Relaxed structures: Fm-3m Rh(110) on I-42d CuAlS2(110)

4 cells of Rh(110) on 1 of CuAlS2(110), with [1-11] along [1-11]; the film is strained by −1.7% and −2.7% in the plane and +1.7% along its normal. The learned potential PET-MAD placed the film on the substrate, for up to three pairs of terminations. DFT then relaxed up to 6 Å on each side of the interface, with the rest of the substrate held and the rest of the film rigid, and the same atoms of each slab alone.

The strained slab of Fm-3m Rh(110) alone (Rh36), relaxed in r2SCAN+rVV10:
36
Lattice="6.4192 0 0 -2.0808 6.0726 0 0 0 24" pbc="T T F"
Rh 3.154 0.085 6.676
Rh 1.029 1.603 6.676
Rh 5.323 3.121 6.676
Rh 3.198 4.639 6.676
Rh 5.299 0.847 7.921
Rh 3.174 2.365 7.921
Rh 1.049 3.883 7.921
Rh -1.076 5.402 7.921
Rh 3.15 0.089 9.293
Rh 1.025 1.607 9.293
Rh 5.319 3.125 9.293
Rh 3.194 4.643 9.293
Rh 5.298 0.847 10.674
Rh 3.173 2.365 10.674
Rh 1.048 3.883 10.674
Rh -1.077 5.401 10.674
Rh 3.151 0.087 12.012
Rh 1.026 1.605 12.012
Rh 5.32 3.123 12.012
Rh 3.195 4.642 12.012
Rh 5.298 0.847 13.323
Rh 3.173 2.365 13.323
Rh 1.048 3.883 13.323
Rh -1.077 5.401 13.323
Rh 3.151 0.089 14.705
Rh 1.026 1.607 14.705
Rh 5.32 3.125 14.705
Rh 3.195 4.643 14.705
Rh 5.299 0.847 16.082
Rh 3.174 2.365 16.082
Rh 1.049 3.883 16.082
Rh -1.076 5.402 16.082
Rh 3.154 0.085 17.324
Rh 1.029 1.603 17.324
Rh 5.323 3.121 17.324
Rh 3.198 4.639 17.324
